Relaxed crystal structures

Y2IrO6 (P21/c), relaxed in r2SCAN+rVV10:
{"group": "P2_1/c", "cell": {"a": 5.236, "b": 5.883, "c": 8.729, "beta": 122.08}, "sites": [["Y", "4e", 0.2875, 0.093, 0.7514], ["Ir", "2a", 0, 0, 0], ["O", "4e", 0.1006, 0.0563, 0.2417], ["O", "4e", 0.2188, 0.7169, 0.0725], ["O", "4e", 0.359, 0.1613, 0.0537]]}

Cr2TeO6 (P42/mnm), relaxed in r2SCAN+rVV10:
{"group": "P4_2/mnm", "cell": {"a": 4.545, "c": 8.997}, "sites": [["Cr", "4e", 0, 0, 0.3351], ["Te", "2a", 0, 0, 0], ["O", "4f", 0.3007, 0.3007, 0], ["O", "8j", 0.3069, 0.3069, 0.3359]]}

Cr2UO6 (P-31m), relaxed in r2SCAN+rVV10:
{"group": "P-31m", "cell": {"a": 4.96, "c": 4.65}, "sites": [["Cr", "2c", "1/3", "2/3", 0], ["U", "1b", 0, 0, 0.5], ["O", "6k", 0.3422, 0, 0.234]]}

CoV2O6 (C2/m), relaxed in r2SCAN+rVV10:
{"group": "C2/m", "cell": {"a": 9.201, "b": 3.459, "c": 6.54, "beta": 112.13}, "sites": [["Co", "2a", 0, 0, 0], ["V", "4i", 0.1921, 0, 0.6568], ["O", "4i", 0.0335, 0, 0.7253], ["O", "4i", 0.3101, 0, 0.4375], ["O", "4i", 0.349, 0, 0.8932]]}

CoNb2O6 (P42/mnm), relaxed in r2SCAN+rVV10:
{"group": "P4_2/mnm", "cell": {"a": 4.733, "c": 9.078}, "sites": [["Co", "2a", 0, 0, 0], ["Nb", "4e", 0, 0, 0.3308], ["O", "4f", 0.3088, 0.3088, 0], ["O", "8j", 0.2961, 0.2961, 0.3262]]}

MnSb2O6 (P-31m), relaxed in r2SCAN+rVV10:
{"group": "P-31m", "cell": {"a": 5.208, "c": 4.595}, "sites": [["Mn", "1a", 0, 0, 0], ["Sb", "2d", "1/3", "2/3", 0.5], ["O", "6k", 0.3559, 0, 0.267]]}

CrTa2O6 (P42/mnm), relaxed in r2SCAN+rVV10:
{"group": "P4_2/mnm", "cell": {"a": 4.698, "c": 9.028}, "sites": [["Cr", "2a", 0, 0, 0], ["Ta", "4e", 0, 0, 0.3377], ["O", "4f", 0.2954, 0.2954, 0], ["O", "8j", 0.3004, 0.3004, 0.3334]]}

CoAs2O6 (P-31m), relaxed in r2SCAN+rVV10:
{"group": "P-31m", "cell": {"a": 4.778, "c": 4.445}, "sites": [["Co", "1a", 0, 0, 0], ["As", "2d", "1/3", "2/3", 0.5], ["O", "6k", 0.3622, 0, 0.2734]]}
